Relaxed structures from a DFT study of the (332)[1-10] symmetric tilt grain boundary in C11b WSi2

They can include metastable forms and reference structures, such as a clean host or a free molecule. Learned potentials proposed many of the starting structures, and made any amorphous part.

One form of the boundary (64 Si and 32 W atoms), relaxed in r2SCAN:
96
Lattice="4.5419 0 0 0 11.9238 0 0 0 24.334" pbc="T T T"
Si 3.964 8.219 0.115
W 1.694 6.957 0.336
Si 3.964 5.692 0.577
Si 1.691 4.402 0.808
W 3.96 3.14 1.08
Si 1.688 1.866 1.355
Si 3.949 0.581 1.597
W 1.678 11.213 1.818
Si 3.954 9.955 2.094
Si 1.708 8.649 2.368
W 3.984 7.383 2.579
Si 1.708 6.11 2.838
Si 3.965 4.84 3.078
W 1.696 3.57 3.27
Si 3.968 2.263 3.651
Si 1.69 0.961 3.806
W 3.97 11.606 3.984
Si 1.656 10.423 4.349
Si 3.952 9.072 4.514
W 1.708 7.768 4.806
Si 4.001 6.523 5.162
Si 1.73 2.728 5.545
W 3.984 4.042 5.493
Si 1.725 5.31 5.46
Si 0.497 11.555 6.391
Si 0.589 8.945 6.584
W 2.844 10.144 6.606
Si 2.862 0.672 7.129
W 0.589 1.938 7.491
Si 2.865 3.22 7.629
Si 0.634 4.565 7.712
W 2.856 5.83 7.945
Si 0.594 7.056 8.248
Si 2.841 8.387 8.462
W 0.58 9.637 8.876
Si 2.846 10.92 9.046
Si 0.571 0.25 9.328
W 2.841 1.559 9.597
Si 0.581 2.837 9.816
Si 2.856 4.146 10.012
W 0.584 5.389 10.265
Si 2.862 6.657 10.482
Si 0.58 7.943 10.747
W 2.85 9.21 11.025
Si 0.58 10.482 11.319
Si 2.852 11.775 11.543
W 0.58 1.131 11.791
Si 2.852 2.406 12.029
Si 0.578 3.705 12.282
W 2.848 4.967 12.503
Si 0.578 6.231 12.744
Si 2.851 7.522 12.975
W 0.581 8.784 13.247
Si 2.854 10.058 13.522
Si 0.593 11.343 13.764
W 2.864 0.71 13.985
Si 0.588 1.969 14.261
Si 2.833 3.274 14.535
W 0.558 4.541 14.746
Si 2.834 5.814 15.005
Si 0.577 7.084 15.245
W 2.846 8.354 15.437
Si 0.574 9.661 15.818
Si 2.852 10.963 15.973
W 0.572 0.318 16.151
Si 2.886 1.501 16.516
Si 0.59 2.852 16.681
W 2.834 4.156 16.974
Si 0.541 5.401 17.329
Si 2.816 6.613 17.627
W 0.558 7.882 17.66
Si 2.811 9.196 17.712
Si 4.045 0.369 18.558
W 1.698 1.78 18.773
Si 3.952 2.978 18.751
Si 1.68 11.252 19.296
W 3.953 9.985 19.658
Si 1.677 8.704 19.796
Si 3.908 7.359 19.879
W 1.686 6.093 20.112
Si 3.948 4.867 20.416
Si 1.701 3.537 20.629
W 3.962 2.287 21.043
Si 1.696 1.003 21.213
Si 3.971 11.674 21.495
W 1.7 10.365 21.764
Si 3.961 9.086 21.983
Si 1.686 7.778 22.179
W 3.958 6.535 22.432
Si 1.679 5.266 22.649
Si 3.962 3.981 22.914
W 1.691 2.714 23.192
Si 3.962 1.442 23.486
Si 1.69 0.149 23.71
W 3.962 10.792 23.958
Si 1.69 9.518 24.196

One form of the boundary (128 Si and 64 W atoms), relaxed in r2SCAN:
192
Lattice="9.0838 0 0 4.5419 11.9238 0 0 0 24.2761" pbc="T T T"
W 2.835 7.108 0.12
W 7.369 7.109 0.135
Si 5.096 5.831 0.383
Si 9.653 5.834 0.385
Si 7.381 4.531 0.633
Si 2.83 4.516 0.674
W 5.108 3.251 0.911
W 9.644 3.26 0.924
Si 2.836 1.987 1.242
Si 7.379 1.981 1.2
Si 0.606 0.721 1.515
Si 5.083 0.711 1.501
W 7.376 11.347 1.628
W 11.919 11.365 1.669
Si 5.111 10.134 1.896
Si 9.646 10.128 1.89
Si 7.375 8.837 2.069
Si 11.91 8.82 2.099
W 5.098 7.549 2.322
W 9.63 7.543 2.323
Si 2.801 6.212 2.581
Si 7.366 6.229 2.584
Si 5.116 4.932 2.833
Si 9.637 4.974 2.883
W 2.837 3.715 3.103
W 7.383 3.688 3.056
Si 5.041 2.424 3.48
Si 9.72 2.436 3.51
Si 7.399 1.104 3.647
W 5.117 11.814 4.047
W 9.65 11.821 4.05
Si 5.074 9.237 4.25
Si 7.413 10.585 4.183
Si 11.966 10.552 4.211
Si 9.647 9.234 4.255
W 7.413 7.934 4.394
W 11.873 7.906 4.422
Si 2.925 1.45 4.47
Si 4.887 6.557 4.625
Si 9.671 6.637 4.833
Si 2.774 5.311 5.249
Si 7.372 2.899 5.325
W 5.167 4.182 5.282
W 9.562 4.196 5.324
Si 7.342 5.444 5.3
Si 6.186 7.391 6.362
Si 8.696 8.586 6.362
Si 3.958 8.651 6.365
W 6.231 9.906 6.434
W 10.804 9.979 6.433
Si 8.519 11.205 6.478
Si 13.082 11.231 6.491
Si 6.279 0.544 6.704
Si 1.72 0.55 6.665
W 3.975 1.762 7
W 8.519 1.773 7.095
Si 1.786 3.058 7.143
Si 6.208 3.104 7.389
Si 3.901 4.417 7.458
Si 8.45 4.435 7.553
W 10.793 5.675 7.842
W 6.254 5.646 7.967
Si 3.946 6.911 8.128
Si 8.536 6.912 8.153
Si 10.795 8.228 8.298
Si 6.255 8.274 8.528
W 8.511 9.516 8.633
W 3.99 9.518 8.66
Si 6.248 10.816 8.83
Si 10.785 10.795 8.844
Si 3.99 0.163 9.008
Si 8.529 0.135 9.067
W 1.723 1.417 9.289
W 6.259 1.403 9.312
Si 3.985 2.673 9.495
Si 8.541 2.672 9.515
Si 1.698 3.976 9.718
Si 6.237 3.936 9.853
W 3.971 5.233 10.059
W 8.513 5.236 10.075
Si 10.786 6.516 10.304
Si 6.236 6.511 10.354
Si 3.962 7.818 10.584
Si 8.53 7.823 10.578
W 10.786 9.09 10.837
W 6.249 9.109 10.875
Si 3.97 10.36 11.123
Si 8.523 10.368 11.107
Si 10.791 11.634 11.33
Si 6.252 11.657 11.327
W 3.975 0.984 11.543
W 8.527 0.981 11.556
Si 6.25 2.224 11.8
Si 1.712 2.252 11.753
Si 3.973 3.538 12.027
Si 8.528 3.534 12.018
W 6.257 4.815 12.273
W 10.79 4.816 12.258
Si 3.973 6.09 12.523
Si 8.53 6.093 12.521
Si 6.244 7.393 12.771
Si 10.795 7.408 12.812
W 8.517 8.673 13.049
W 3.981 8.663 13.062
Si 6.247 9.943 13.338
Si 10.789 9.937 13.38
Si 8.542 11.213 13.639
Si 13.02 11.203 13.653
W 1.706 0.559 13.807
W 6.249 0.577 13.766
Si 3.979 1.796 14.028
Si 8.515 1.79 14.034
Si 1.716 3.104 14.237
Si 6.251 3.087 14.207
W 3.996 4.381 14.461
W 8.528 4.374 14.46
Si 6.259 5.695 14.722
Si 10.825 5.712 14.719
Si 3.989 6.95 15.021
Si 8.51 6.991 14.971
W 6.243 8.236 15.194
W 10.788 8.209 15.241
Si 3.905 9.488 15.648
Si 8.584 9.499 15.618
Si 6.227 10.82 15.785
W 3.976 0.102 16.188
W 8.509 0.11 16.186
Si 6.213 1.339 16.321
Si 1.659 1.372 16.349
Si 3.978 2.69 16.393
Si 8.551 2.687 16.388
W 6.213 3.989 16.532
W 1.753 4.017 16.56
Si 10.701 10.473 16.608
Si 8.739 5.367 16.763
Si 3.955 5.287 16.971
Si 6.283 6.48 17.438
Si 10.852 6.613 17.387
W 8.459 7.742 17.42
W 4.064 7.728 17.462
Si 6.254 9.025 17.463
Si 4.929 3.338 18.5
Si 9.668 3.273 18.503
Si 7.44 4.533 18.5
Si 0.544 0.693 18.629
Si 5.107 0.719 18.616
W 2.822 1.945 18.571
W 7.395 2.017 18.572
Si 7.346 11.38 18.842
Si 11.905 11.373 18.803
W 9.651 10.162 19.138
W 5.106 10.151 19.233
Si 11.84 8.866 19.281
Si 7.418 8.82 19.527
Si 9.725 7.506 19.596
Si 5.176 7.489 19.691
W 2.833 6.249 19.98
W 7.371 6.278 20.105
Si 5.09 5.012 20.291
Si 9.679 5.013 20.266
Si 2.83 3.696 20.436
Si 7.371 3.65 20.666
W 5.114 2.408 20.771
W 9.636 2.406 20.798
Si 2.841 1.129 20.982
Si 7.377 1.108 20.968
Si 9.635 11.761 21.146
Si 5.097 11.789 21.205
W 7.366 10.52 21.45
W 11.903 10.507 21.427
Si 9.641 9.251 21.633
Si 5.085 9.251 21.653
Si 11.928 7.948 21.856
Si 7.389 7.988 21.991
W 5.113 6.688 22.213
W 9.655 6.691 22.197
Si 2.84 5.408 22.442
Si 7.389 5.413 22.492
Si 5.096 4.101 22.716
Si 9.664 4.105 22.722
W 2.84 2.834 22.975
W 7.376 2.815 23.013
Si 5.103 1.556 23.245
Si 9.655 1.564 23.261
Si 2.835 0.29 23.468
Si 7.373 0.267 23.465
W 5.098 10.943 23.694
W 9.651 10.94 23.681
Si 7.376 9.7 23.939
Si 11.914 9.672 23.891
Si 5.098 8.39 24.157
Si 9.653 8.385 24.165

One form of the boundary (64 Si and 32 W atoms), relaxed in r2SCAN:
96
Lattice="4.5419 0 0 0 11.9238 0 0 0 24.3008" pbc="T T T"
Si 1.671 7.763 0.209
Si 3.954 6.472 0.428
W 1.686 5.216 0.644
Si 3.957 3.956 0.856
Si 1.683 2.653 1.122
W 3.95 1.355 1.344
Si 1.677 0.068 1.64
Si 3.939 10.711 1.905
W 1.663 9.44 2.195
Si 3.931 8.171 2.449
Si 1.683 6.87 2.712
W 3.963 5.649 2.906
Si 1.692 4.38 3.142
Si 3.966 3.106 3.214
W 1.694 1.818 3.474
Si 3.958 0.464 3.813
Si 1.699 11.27 4.288
W 3.946 9.88 4.373
Si 1.577 8.559 4.629
Si 3.953 7.262 5.068
W 1.717 5.994 5.321
Si 1.782 3.346 5.44
Si 3.95 4.683 5.431
W 3.988 2.195 5.48
Si 2.803 9.246 6.549
Si 0.673 10.557 6.502
W 2.854 11.774 6.886
Si 0.695 1.102 7.203
Si 2.749 2.426 7.523
W 0.569 3.817 7.64
Si 2.849 5.116 7.728
Si 0.566 6.392 7.899
W 2.87 7.571 8.36
Si 0.597 8.814 8.531
Si 2.877 10.137 8.868
W 0.594 11.393 9.1
Si 2.878 0.732 9.363
Si 0.597 2.063 9.604
W 2.876 3.327 9.852
Si 0.605 4.624 10.066
Si 2.861 5.878 10.316
W 0.583 7.154 10.565
Si 2.85 8.405 10.801
Si 0.593 9.7 11.054
W 2.866 10.99 11.326
Si 0.597 0.341 11.554
Si 2.872 1.647 11.823
W 0.6 2.908 12.079
Si 2.87 4.161 12.36
Si 0.588 5.452 12.578
W 2.856 6.708 12.794
Si 0.585 7.967 13.007
Si 2.859 9.271 13.272
W 0.592 10.569 13.495
Si 2.865 11.856 13.791
Si 0.603 1.213 14.055
W 2.879 2.484 14.346
Si 0.611 3.753 14.6
Si 2.859 5.054 14.862
W 0.579 6.275 15.057
Si 2.85 7.544 15.292
Si 0.576 8.818 15.364
W 2.848 10.106 15.624
Si 0.584 11.46 15.963
Si 2.843 0.654 16.438
W 0.596 2.044 16.523
Si 2.965 3.365 16.779
Si 0.589 4.662 17.219
W 2.825 5.93 17.472
Si 0.592 7.241 17.581
Si 2.76 8.578 17.591
W 0.554 9.728 17.63
Si 3.869 1.367 18.652
Si 1.739 2.678 18.699
W 1.688 0.15 19.037
Si 3.847 10.822 19.354
Si 1.793 9.498 19.673
W 3.973 8.107 19.791
Si 1.693 6.808 19.879
Si 3.976 5.532 20.05
W 1.672 4.353 20.511
Si 3.945 3.11 20.681
Si 1.665 1.787 21.019
W 3.948 0.531 21.25
Si 1.664 11.191 21.513
Si 3.945 9.861 21.754
W 1.666 8.597 22.002
Si 3.937 7.3 22.216
Si 1.681 6.046 22.466
W 3.958 4.77 22.715
Si 1.692 3.519 22.951
Si 3.949 2.223 23.205
W 1.676 0.933 23.477
Si 3.944 11.583 23.704
Si 1.67 10.277 23.973
W 3.942 9.016 24.229

One form of the boundary (64 Si and 32 W atoms), relaxed in r2SCAN:
96
Lattice="4.5419 0 0 0 11.9238 0 0 0 24.3005" pbc="T T T"
W 2.856 11.178 0.058
Si 0.584 9.918 0.271
Si 2.859 8.615 0.536
W 0.592 7.317 0.758
Si 2.865 6.03 1.055
Si 0.602 4.749 1.319
W 2.879 3.478 1.61
Si 0.611 2.209 1.864
Si 2.859 0.908 2.126
W 0.579 11.611 2.321
Si 0.576 9.068 2.628
Si 2.85 10.342 2.556
W 2.848 7.78 2.888
Si 0.584 6.425 3.227
Si 2.843 5.308 3.702
W 0.596 3.918 3.787
Si 2.966 2.597 4.043
Si 0.589 1.301 4.483
W 2.825 0.032 4.736
Si 0.592 10.645 4.845
W 0.554 8.157 4.894
Si 2.76 9.308 4.854
Si 3.869 4.595 5.916
Si 1.739 3.284 5.963
W 1.688 5.812 6.301
Si 3.847 7.064 6.617
Si 1.793 8.388 6.937
W 3.973 9.779 7.055
Si 1.693 11.078 7.143
Si 3.977 0.43 7.313
W 1.673 1.609 7.774
Si 3.946 2.852 7.945
Si 1.665 4.175 8.282
W 3.948 5.431 8.514
Si 1.664 6.694 8.777
Si 3.945 8.025 9.018
W 1.667 9.288 9.266
Si 3.937 10.586 9.48
Si 1.681 11.839 9.73
W 3.959 1.192 9.979
Si 1.692 2.443 10.215
Si 3.95 3.738 10.468
W 1.676 5.028 10.74
Si 3.945 6.303 10.968
Si 1.67 7.608 11.237
W 3.942 8.87 11.493
Si 1.672 10.123 11.774
Si 3.954 11.413 11.993
W 1.686 0.746 12.209
Si 3.958 2.005 12.421
Si 1.683 3.309 12.686
W 3.95 4.607 12.909
Si 1.677 5.894 13.205
Si 3.939 7.175 13.469
W 1.663 8.446 13.76
Si 3.931 9.715 14.014
Si 1.683 11.015 14.276
W 3.963 0.313 14.471
Si 1.692 1.582 14.706
Si 3.966 2.856 14.778
W 1.694 4.144 15.039
Si 3.958 5.498 15.377
Si 1.699 6.616 15.852
W 3.946 8.006 15.937
Si 1.576 9.327 16.193
Si 3.953 10.623 16.633
W 1.717 11.892 16.886
Si 3.949 1.279 16.995
Si 1.782 2.615 17.005
W 3.988 3.766 17.044
Si 0.673 7.329 18.066
Si 2.803 8.64 18.113
W 2.854 6.112 18.451
Si 0.695 4.86 18.768
Si 2.749 3.536 19.087
W 0.569 2.145 19.205
Si 2.849 0.846 19.293
Si 0.565 11.494 19.464
W 2.869 10.315 19.925
Si 0.596 9.071 20.095
Si 2.876 7.749 20.433
W 0.594 6.493 20.664
Si 2.877 5.229 20.927
Si 0.597 3.899 21.168
W 2.875 2.635 21.416
Si 0.604 1.338 21.631
Si 2.861 0.084 21.88
W 0.583 10.732 22.129
Si 2.85 9.481 22.365
Si 0.592 8.185 22.619
W 2.866 6.895 22.891
Si 0.597 5.621 23.118
Si 2.871 4.315 23.387
W 0.6 3.054 23.643
Si 2.87 1.801 23.924
Si 0.588 0.51 24.143

One form of the boundary (124 Si and 62 W atoms), relaxed in r2SCAN:
186
Lattice="9.0838 0 0 4.5419 11.9238 0 0 0 23.6625" pbc="T T T"
W 6.264 11.095 0.214
W 10.785 11.095 0.218
Si 3.987 9.838 0.407
Si 8.522 9.82 0.493
Si 6.261 8.514 0.713
Si 10.796 8.517 0.717
W 3.98 7.236 0.944
W 8.53 7.244 0.958
Si 6.263 5.963 1.209
Si 10.79 5.971 1.233
Si 3.985 4.661 1.479
Si 8.527 4.693 1.519
W 1.718 3.415 1.749
W 6.247 3.417 1.739
Si 3.974 2.118 2.038
Si 8.514 2.136 2.038
Si 1.701 0.859 2.328
Si 6.251 0.869 2.314
W 13.061 11.51 2.373
W 8.521 11.463 2.47
Si 6.245 10.287 2.643
Si 10.79 10.288 2.647
Si 3.962 9.03 2.719
Si 8.522 8.919 2.931
W 6.251 7.675 3.15
W 10.754 7.655 3.2
Si 4.018 6.321 3.404
Si 8.531 6.442 3.559
Si 6.282 5.126 3.804
Si 10.804 5.107 3.774
W 4.003 3.833 3.916
W 8.547 3.852 3.91
Si 1.707 2.544 4.198
Si 6.266 2.564 4.178
W 6.26 0.061 4.839
W 1.701 0.031 4.862
Si 6.319 9.359 4.912
Si 10.937 9.429 4.894
Si 13.052 10.753 4.855
Si 8.511 10.908 4.926
W 4.007 8.212 4.951
Si 3.832 1.633 5.243
Si 8.362 1.641 5.228
Si 9.668 7.326 5.795
Si 5.104 4.685 5.945
Si 9.629 4.729 5.941
W 2.822 6.034 5.979
W 7.415 6.004 6.044
Si 5.325 7.186 6.583
Si 7.545 8.441 6.709
Si 11.747 8.434 6.913
W 9.617 9.832 6.93
W 5.11 9.805 7.009
Si 11.955 11.1 7.123
Si 7.358 11.104 7.151
Si 0.541 0.455 7.261
Si 5.087 0.473 7.265
W 2.834 1.647 7.638
W 7.375 1.635 7.629
Si 5.113 2.939 7.806
Si 9.662 2.931 7.785
Si 7.389 4.209 7.888
Si 2.836 4.217 7.983
W 9.654 5.49 8.328
W 5.114 5.496 8.362
Si 2.819 6.711 8.606
Si 7.404 6.747 8.597
Si 5.127 8.081 8.913
Si 9.651 8.067 8.851
W 7.387 9.356 9.105
W 11.925 9.366 9.142
Si 9.649 10.655 9.35
Si 5.116 10.657 9.389
Si 2.828 0.019 9.57
Si 7.362 0.017 9.569
W 0.548 1.274 9.833
W 5.091 1.28 9.84
Si 7.361 2.551 10.049
Si 2.82 2.546 10.062
Si 5.108 3.818 10.32
Si 9.639 3.837 10.252
W 2.835 5.098 10.578
W 7.374 5.103 10.57
Si 5.104 6.359 10.849
Si 9.644 6.362 10.831
Si 7.375 7.67 11.082
Si 11.919 7.668 11.094
W 9.647 8.939 11.326
W 5.104 8.935 11.351
Si 7.378 10.196 11.614
Si 11.911 10.201 11.635
Si 5.097 11.485 11.814
Si 9.637 11.498 11.813
W 2.84 0.829 12.049
W 7.361 0.829 12.045
Si 9.639 2.086 12.238
Si 5.104 2.103 12.324
Si 2.83 3.406 12.548
Si 7.364 3.41 12.544
W 5.096 4.68 12.789
W 9.646 4.687 12.775
Si 7.363 5.961 13.04
Si 2.836 5.953 13.064
Si 5.099 7.231 13.35
Si 9.641 7.263 13.31
W 7.379 8.507 13.57
W 11.908 8.509 13.581
Si 5.112 9.788 13.87
Si 9.652 9.805 13.869
Si 7.374 11.055 14.146
W 0.564 0.414 14.204
Si 11.924 11.065 14.159
W 5.104 0.461 14.301
Si 2.835 1.636 14.478
Si 7.381 1.636 14.474
Si 9.664 2.894 14.55
Si 5.104 3.005 14.762
W 7.375 4.249 14.982
W 2.872 4.269 15.031
Si 9.608 5.603 15.235
Si 5.094 5.482 15.39
Si 2.821 6.817 15.605
Si 7.344 6.798 15.635
W 5.079 8.072 15.741
W 9.623 8.09 15.747
Si 7.36 9.36 16.009
Si 11.919 9.38 16.029
Si 0.573 1.171 16.686
Si 2.689 2.495 16.725
Si 7.306 2.565 16.744
W 7.365 11.862 16.671
W 11.924 11.893 16.694
Si 5.115 1.016 16.758
W 9.618 3.712 16.782
Si 5.264 10.283 17.059
Si 9.794 10.291 17.075
Si 3.957 4.598 17.626
W 10.804 5.89 17.81
Si 3.996 7.195 17.772
Si 8.522 7.239 17.777
W 6.21 5.919 17.876
Si 8.3 4.738 18.414
Si 6.08 3.483 18.541
Si 1.878 3.49 18.744
W 4.009 2.091 18.761
W 8.515 2.119 18.84
Si 1.671 0.824 18.954
Si 6.267 0.82 18.983
Si 8.539 11.451 19.096
Si 13.085 11.469 19.093
W 6.251 10.289 19.46
W 10.792 10.277 19.469
Si 3.964 8.992 19.616
Si 8.512 8.985 19.638
Si 6.237 7.715 19.719
Si 10.79 7.707 19.814
W 3.972 6.434 20.16
W 8.512 6.428 20.193
Si 6.222 5.177 20.428
Si 10.807 5.213 20.437
Si 8.498 3.842 20.745
Si 3.975 3.856 20.682
W 6.238 2.568 20.936
W 1.701 2.558 20.974
Si 3.977 1.268 21.181
Si 8.51 1.267 21.22
Si 6.264 11.907 21.4
Si 10.797 11.905 21.401
W 8.534 10.644 21.671
W 13.078 10.65 21.664
Si 6.265 9.373 21.88
Si 10.805 9.377 21.894
Si 3.987 8.087 22.084
Si 8.517 8.106 22.151
W 6.251 6.82 22.402
W 10.79 6.826 22.41
Si 3.982 5.562 22.662
Si 8.522 5.565 22.68
Si 1.706 4.256 22.925
Si 6.25 4.254 22.913
W 3.979 2.985 23.158
W 8.522 2.989 23.182
Si 6.248 1.728 23.445
Si 1.714 1.723 23.466
Si 3.988 0.426 23.644
Si 8.529 0.439 23.645

The cleaved cell (64 Si and 32 W atoms), relaxed in r2SCAN:
96
Lattice="4.5419 0 0 0 11.9238 0 0 0 37.334" pbc="T T F"
Si 0.587 9.221 6.515
W 2.858 10.069 7.114
Si 0.587 11.427 7.27
Si 2.857 0.749 7.527
W 0.586 1.975 7.896
Si 2.857 3.249 7.977
Si 0.585 4.578 8.213
W 2.856 5.796 8.632
Si 0.585 7.042 8.714
Si 2.856 8.332 8.851
W 0.586 9.67 9.252
Si 2.857 10.912 9.472
Si 0.587 0.284 9.736
W 2.857 1.557 10.021
Si 0.585 2.835 10.227
Si 2.856 4.115 10.474
W 0.584 5.378 10.75
Si 2.855 6.662 10.959
Si 0.586 7.947 11.18
W 2.856 9.216 11.459
Si 0.586 10.489 11.696
Si 2.858 11.775 11.969
W 0.587 1.137 12.221
Si 2.857 2.411 12.466
Si 0.582 3.695 12.725
W 2.852 4.969 12.964
Si 0.582 6.241 13.2
Si 2.855 7.526 13.42
W 0.585 8.795 13.677
Si 2.859 10.065 13.951
Si 0.599 11.342 14.184
W 2.869 0.711 14.415
Si 0.592 1.971 14.695
Si 2.838 3.27 14.981
W 0.563 4.543 15.191
Si 2.838 5.818 15.454
Si 0.58 7.09 15.687
W 2.85 8.363 15.877
Si 0.579 9.667 16.254
Si 2.855 10.966 16.403
W 0.576 0.32 16.582
Si 2.889 1.499 16.954
Si 0.594 2.851 17.126
W 2.839 4.155 17.424
Si 0.544 5.4 17.782
Si 2.818 6.618 18.066
W 0.562 7.883 18.103
Si 2.816 9.198 18.152
Si 4.056 0.35 18.978
W 1.699 1.772 19.216
Si 3.953 2.955 19.194
Si 1.685 11.248 19.751
W 3.953 9.982 20.101
Si 1.68 8.704 20.237
Si 3.908 7.356 20.318
W 1.688 6.089 20.557
Si 3.948 4.857 20.853
Si 1.702 3.532 21.074
W 3.964 2.288 21.493
Si 1.698 1.003 21.661
Si 3.973 11.673 21.942
W 1.7 10.363 22.21
Si 3.962 9.082 22.424
Si 1.686 7.775 22.618
W 3.956 6.528 22.878
Si 1.679 5.251 23.094
Si 3.963 3.973 23.363
W 1.692 2.707 23.655
Si 3.963 1.432 23.94
Si 1.692 0.149 24.158
W 3.963 10.794 24.401
Si 1.692 9.512 24.639
Si 3.96 8.222 24.875
W 1.689 6.951 25.1
Si 3.959 5.673 25.352
Si 1.689 4.393 25.628
W 3.96 3.127 25.869
Si 1.69 1.854 26.164
Si 3.962 0.567 26.396
W 1.691 11.202 26.601
Si 3.961 9.936 26.878
Si 1.69 8.653 27.113
W 3.961 7.375 27.316
Si 1.689 6.103 27.595
Si 3.96 4.811 27.862
W 1.689 3.57 28.082
Si 3.961 2.233 28.492
Si 1.69 0.945 28.638
W 3.961 11.619 28.717
Si 1.69 10.401 29.14
W 1.689 7.793 29.441
Si 3.96 9.066 29.36
Si 3.96 6.566 29.802
Si 1.688 5.322 30.065
W 3.959 3.969 30.223
Si 1.688 3.115 30.819
